Relaxed structures: P-3m1 Ta2C(10-10) on P63mc InN(10-10)

4 cells of Ta2C(10-10) on 3 of InN(10-10), with [1-21-3] along [0001]; the film is strained by +3.6% and −4.2% in the plane and +0.2% along its normal. The learned potential PET-MAD placed the film on the substrate, for up to three pairs of terminations. DFT then relaxed up to 6 Å on each side of the interface, with the rest of the substrate held and the rest of the film rigid, and the same atoms of each slab alone.

The interface (20 C, 48 In, 48 N and 40 Ta atoms), relaxed in r2SCAN+rVV10:
156
Lattice="0 5.723 0 -10.6212 0 0 0 0 50.4" pbc="T T F"
N -8.852 3.538 6.796
N -5.312 3.538 6.796
N -1.771 3.538 6.796
In -8.853 5.551 7.084
In -5.313 5.551 7.084
In -1.772 5.551 7.084
In -7.081 2.881 7.726
In -3.54 2.881 7.726
In 0 2.881 7.726
N -7.083 0.724 7.81
N -3.542 0.724 7.81
N -0.002 0.724 7.81
N -7.081 3.559 9.844
N -3.541 3.559 9.844
N -0.001 3.559 9.844
In -7.082 5.714 9.912
In -3.542 5.714 9.912
In -0.001 5.714 9.912
N -8.852 0.715 10.871
N -5.312 0.715 10.871
N -1.772 0.715 10.871
In -8.851 2.888 10.861
In -5.311 2.888 10.861
In -1.771 2.888 10.861
In -8.851 0.011 12.916
In -5.311 0.011 12.916
In -1.77 0.011 12.916
N -8.851 3.566 12.916
N -5.311 3.566 12.916
N -1.77 3.566 12.916
N -7.081 0.705 13.938
N -3.54 0.705 13.938
N 0 0.705 13.938
In -7.081 2.872 13.938
In -3.54 2.872 13.938
In 0 2.872 13.938
In -7.081 0.011 15.983
In -3.54 0.011 15.983
In 0 0.011 15.983
N -7.081 3.566 15.983
N -3.54 3.566 15.983
N 0 3.566 15.983
N -8.851 0.705 17.005
N -5.311 0.705 17.005
N -1.77 0.705 17.005
In -8.851 2.872 17.005
In -5.311 2.872 17.005
In -1.77 2.872 17.005
In -8.851 0.011 19.049
In -5.311 0.011 19.049
In -1.77 0.011 19.049
N -8.851 3.566 19.049
N -5.311 3.566 19.049
N -1.77 3.566 19.049
N -7.081 0.705 20.071
N -3.54 0.705 20.071
N 0 0.705 20.071
In -7.081 2.872 20.071
In -3.54 2.872 20.071
In 0 2.872 20.071
In -7.081 0.011 22.115
In -3.54 0.011 22.115
In 0 0.011 22.115
N -7.081 3.566 22.115
N -3.54 3.566 22.115
N 0 3.566 22.115
N -8.851 0.705 23.137
N -5.311 0.705 23.137
N -1.77 0.705 23.137
In -8.851 2.872 23.137
In -5.311 2.872 23.137
In -1.77 2.872 23.137
N -5.319 3.587 25.144
In -8.873 0.009 25.187
In -5.299 0.02 25.207
In -1.776 0.039 25.182
N -8.877 3.559 25.186
N -1.783 3.6 25.159
In -7.066 2.836 26.112
N -7.066 0.673 26.237
N -3.548 0.781 26.221
In -3.557 2.945 26.179
In -0.05 2.871 26.189
N -0.027 0.697 26.262
N -7.052 3.519 28.142
N -3.617 3.805 28.135
N -0.024 3.549 28.232
In -3.076 0.246 28.257
In -7.501 5.645 28.259
In -10.444 5.718 28.367
In -8.79 2.557 28.99
In -5.255 3.098 29.297
In -1.885 3.353 29.398
N -4.301 1.214 30.397
N -0.298 0.713 30.471
N -6.924 5.526 30.487
Ta -2.304 0.925 31.127
Ta -7.624 3.807 31.333
Ta -5.013 5.299 31.306
Ta -10.3 2.427 31.353
Ta -7.598 0.973 32.071
Ta -4.922 2.434 32.078
Ta -10.31 5.343 32.117
Ta -2.305 3.939 32.218
C -5.668 0.625 33.027
C -2.985 2.03 32.972
C -8.314 4.922 33.036
C -0.355 3.504 33.075
Ta -3.682 0.197 33.908
Ta -1.039 1.621 33.899
Ta -9.005 3.067 33.935
Ta -6.344 4.482 33.935
Ta -8.928 0.24 34.843
Ta -6.276 1.671 34.831
Ta -3.625 3.096 34.837
Ta -0.968 4.535 34.864
C -4.335 1.258 35.728
C -1.682 2.686 35.733
C -9.638 4.125 35.738
C -6.983 5.553 35.737
Ta -2.38 0.835 36.622
Ta -10.346 2.266 36.622
Ta -7.691 3.697 36.622
Ta -5.035 5.128 36.622
Ta -7.63 0.916 37.543
Ta -4.975 2.347 37.543
Ta -2.32 3.777 37.543
Ta -10.286 5.208 37.543
C -5.67 0.517 38.429
C -3.015 1.948 38.429
C -0.359 3.379 38.429
C -8.325 4.809 38.429
Ta -3.711 0.083 39.301
Ta -1.056 1.514 39.301
Ta -9.021 2.945 39.301
Ta -6.366 4.375 39.301
Ta -8.944 0.167 40.215
Ta -6.288 1.598 40.215
Ta -3.633 3.028 40.215
Ta -0.978 4.459 40.215
C -4.336 1.156 41.128
C -1.68 2.587 41.128
C -9.646 4.017 41.128
C -6.991 5.448 41.128
Ta -2.404 0.752 42.046
Ta -10.37 2.183 42.046
Ta -7.715 3.614 42.046
Ta -5.059 5.045 42.046
Ta -7.575 0.73 42.937
Ta -4.92 2.16 42.937
Ta -2.265 3.591 42.937
Ta -10.231 5.022 42.937
C -5.7 0.461 43.64
C -3.044 1.892 43.64
C -0.389 3.323 43.64
C -8.355 4.753 43.64

The strained slab of P-3m1 Ta2C(10-10) alone (20 C and 40 Ta atoms), relaxed in r2SCAN+rVV10:
60
Lattice="0 5.723 0 -10.6212 0 0 0 0 25.6" pbc="T T F"
Ta -2.35 0.998 6.638
Ta -10.316 2.429 6.638
Ta -7.661 3.86 6.638
Ta -5.006 5.29 6.638
Ta -7.68 1.107 7.483
Ta -5.025 2.538 7.483
Ta -2.369 3.969 7.483
Ta -10.335 5.399 7.483
C -5.688 0.656 8.328
C -3.033 2.086 8.328
C -0.377 3.517 8.328
C -8.343 4.948 8.328
Ta -3.712 0.221 9.229
Ta -1.056 1.652 9.229
Ta -9.022 3.083 9.229
Ta -6.367 4.513 9.229
Ta -8.951 0.256 10.165
Ta -6.296 1.686 10.165
Ta -3.64 3.117 10.165
Ta -0.985 4.548 10.165
C -4.351 1.279 11.056
C -1.696 2.71 11.056
C -9.662 4.14 11.056
C -7.007 5.571 11.056
Ta -2.399 0.856 11.935
Ta -10.365 2.287 11.935
Ta -7.71 3.718 11.935
Ta -5.054 5.149 11.935
Ta -7.649 0.937 12.857
Ta -4.994 2.368 12.857
Ta -2.339 3.799 12.857
Ta -10.305 5.229 12.857
C -5.689 0.538 13.742
C -3.034 1.969 13.742
C -0.379 3.4 13.742
C -8.345 4.83 13.742
Ta -3.73 0.104 14.614
Ta -1.075 1.535 14.614
Ta -9.041 2.966 14.614
Ta -6.386 4.396 14.614
Ta -8.963 0.188 15.528
Ta -6.308 1.619 15.528
Ta -3.652 3.049 15.528
Ta -0.997 4.48 15.528
C -4.355 1.177 16.441
C -1.7 2.608 16.441
C -9.665 4.038 16.441
C -7.01 5.469 16.441
Ta -2.423 0.773 17.359
Ta -10.389 2.204 17.359
Ta -7.734 3.635 17.359
Ta -5.079 5.066 17.359
Ta -7.595 0.751 18.25
Ta -4.939 2.182 18.25
Ta -2.284 3.612 18.25
Ta -10.25 5.043 18.25
C -5.719 0.482 18.953
C -3.064 1.913 18.953
C -0.408 3.344 18.953
C -8.374 4.774 18.953

The interface (20 C, 48 In, 48 N and 40 Ta atoms), relaxed in r2SCAN+rVV10:
156
Lattice="0 5.723 0 -10.6212 0 0 0 0 50.4" pbc="T T F"
N -8.852 3.538 6.918
N -5.312 3.538 6.918
N -1.771 3.538 6.918
In -8.853 5.551 7.207
In -5.313 5.551 7.207
In -1.772 5.551 7.207
In -7.081 2.881 7.849
In -3.54 2.881 7.849
In 0 2.881 7.849
N -7.083 0.724 7.933
N -3.542 0.724 7.933
N -0.002 0.724 7.933
N -7.081 3.559 9.966
N -3.541 3.559 9.966
N -0.001 3.559 9.966
In -7.082 5.714 10.034
In -3.542 5.714 10.034
In -0.001 5.714 10.034
N -8.852 0.715 10.994
N -5.312 0.715 10.994
N -1.772 0.715 10.994
In -8.851 2.888 10.984
In -5.311 2.888 10.984
In -1.771 2.888 10.984
In -8.851 0.011 13.039
In -5.311 0.011 13.039
In -1.77 0.011 13.039
N -8.851 3.566 13.039
N -5.311 3.566 13.039
N -1.77 3.566 13.039
N -7.081 0.705 14.061
N -3.54 0.705 14.061
N 0 0.705 14.061
In -7.081 2.872 14.061
In -3.54 2.872 14.061
In 0 2.872 14.061
In -7.081 0.011 16.105
In -3.54 0.011 16.105
In 0 0.011 16.105
N -7.081 3.566 16.105
N -3.54 3.566 16.105
N 0 3.566 16.105
N -8.851 0.705 17.128
N -5.311 0.705 17.128
N -1.77 0.705 17.128
In -8.851 2.872 17.128
In -5.311 2.872 17.128
In -1.77 2.872 17.128
In -8.851 0.011 19.172
In -5.311 0.011 19.172
In -1.77 0.011 19.172
N -8.851 3.566 19.172
N -5.311 3.566 19.172
N -1.77 3.566 19.172
N -7.081 0.705 20.194
N -3.54 0.705 20.194
N 0 0.705 20.194
In -7.081 2.872 20.194
In -3.54 2.872 20.194
In 0 2.872 20.194
In -7.081 0.011 22.238
In -3.54 0.011 22.238
In 0 0.011 22.238
N -7.081 3.566 22.238
N -3.54 3.566 22.238
N 0 3.566 22.238
N -8.851 0.705 23.26
N -5.311 0.705 23.26
N -1.77 0.705 23.26
In -8.851 2.872 23.26
In -5.311 2.872 23.26
In -1.77 2.872 23.26
In -5.346 0.003 25.271
In -1.73 0.026 25.305
N -8.796 3.55 25.321
N -5.354 3.573 25.28
N -1.724 3.581 25.309
In -8.858 5.718 25.306
N -3.554 0.751 26.204
In -3.558 2.901 26.214
In -10.569 2.87 26.312
N -10.596 0.699 26.417
N -7.098 0.671 26.368
In -7.043 2.839 26.387
In -3.618 0.088 28.208
N -3.637 3.68 28.199
N -10.43 3.596 28.362
In -7.102 5.613 28.355
In -10.597 0.067 28.497
N -6.946 3.458 28.476
In -1.786 3.253 29.122
N -1.91 0.862 29.286
N -5.339 0.682 29.356
In -8.693 2.711 29.524
N -8.786 0.495 29.665
In -5.144 3.007 29.666
Ta -2.583 1.492 31.042
Ta -5.412 0.513 31.319
Ta -8.259 5.043 31.329
Ta -0.281 3.417 31.55
C -8.891 3.022 32.04
C -6.278 4.45 32.04
C -0.87 1.483 32.147
C -3.527 5.695 32.129
Ta -4.326 3.897 32.846
Ta -6.995 2.594 32.866
Ta -9.598 1.149 32.999
Ta -1.625 5.393 33.052
Ta -4.171 1.131 33.972
Ta -1.556 2.585 33.982
Ta -9.509 4.04 34.003
Ta -6.838 5.487 33.983
C -2.229 0.694 34.841
C -10.197 2.145 34.831
C -7.531 3.583 34.779
C -4.87 4.968 34.769
Ta -5.601 3.132 35.649
Ta -0.27 0.289 35.714
Ta -8.239 1.727 35.684
Ta -2.954 4.562 35.685
Ta -5.519 0.327 36.646
Ta -2.863 1.758 36.646
Ta -0.208 3.189 36.646
Ta -8.174 4.62 36.646
C -0.903 1.359 37.531
C -8.869 2.79 37.531
C -6.214 4.221 37.531
C -3.558 5.652 37.531
Ta -9.562 0.962 38.418
Ta -6.907 2.393 38.418
Ta -4.251 3.824 38.418
Ta -1.596 5.254 38.418
Ta -4.172 1.026 39.372
Ta -1.517 2.457 39.372
Ta -9.483 3.887 39.372
Ta -6.828 5.318 39.372
C -2.238 0.612 40.25
C -10.204 2.043 40.25
C -7.548 3.474 40.25
C -4.893 4.905 40.25
Ta -0.257 0.136 41.042
Ta -8.223 1.567 41.042
Ta -5.568 2.998 41.042
Ta -2.912 4.429 41.042
Ta -5.454 0.179 42.102
Ta -2.799 1.61 42.102
Ta -0.144 3.04 42.102
Ta -8.11 4.471 42.102
C -0.901 1.191 43.001
C -8.867 2.621 43.001
C -6.212 4.052 43.001
C -3.556 5.483 43.001
Ta -9.593 0.745 43.548
Ta -6.937 2.175 43.548
Ta -4.282 3.606 43.548
Ta -1.627 5.037 43.548

The strained slab of P-3m1 Ta2C(10-10) alone (20 C and 40 Ta atoms), relaxed in r2SCAN+rVV10:
60
Lattice="0 5.723 0 -10.6212 0 0 0 0 25.6" pbc="T T F"
Ta -5.464 0.599 6.737
Ta -2.811 2.029 6.737
Ta -0.154 3.461 6.737
Ta -8.121 4.89 6.737
C -3.529 0.133 7.301
C -0.875 1.565 7.301
C -8.84 2.995 7.301
C -6.185 4.427 7.301
Ta -9.604 1.156 8.195
Ta -6.949 2.587 8.195
Ta -4.294 4.018 8.195
Ta -1.638 5.449 8.195
Ta -4.161 1.187 9.257
Ta -1.506 2.618 9.257
Ta -9.472 4.049 9.258
Ta -6.817 5.48 9.258
C -2.188 0.722 10.08
C -10.154 2.152 10.08
C -7.499 3.583 10.08
C -4.843 5.014 10.08
Ta -0.249 0.304 10.952
Ta -8.215 1.735 10.952
Ta -5.56 3.166 10.952
Ta -2.904 4.597 10.952
Ta -5.489 0.353 11.912
Ta -2.834 1.784 11.912
Ta -0.178 3.214 11.912
Ta -8.144 4.645 11.912
C -0.873 1.385 12.797
C -8.839 2.816 12.797
C -6.184 4.246 12.797
C -3.529 5.677 12.797
Ta -9.532 0.988 13.684
Ta -6.877 2.418 13.684
Ta -4.221 3.849 13.684
Ta -1.566 5.28 13.684
Ta -4.143 1.051 14.638
Ta -1.487 2.482 14.638
Ta -9.453 3.913 14.638
Ta -6.798 5.343 14.638
C -2.208 0.638 15.516
C -10.174 2.068 15.516
C -7.519 3.499 15.516
C -4.863 4.93 15.516
Ta -0.227 0.162 16.309
Ta -8.193 1.593 16.309
Ta -5.538 3.023 16.309
Ta -2.883 4.454 16.309
Ta -5.424 0.204 17.369
Ta -2.769 1.635 17.369
Ta -0.114 3.066 17.369
Ta -8.08 4.497 17.369
C -0.871 1.216 18.267
C -8.837 2.647 18.267
C -6.182 4.078 18.267
C -3.527 5.508 18.267
Ta -9.563 0.77 18.814
Ta -6.908 2.201 18.814
Ta -4.253 3.632 18.814
Ta -1.597 5.062 18.814
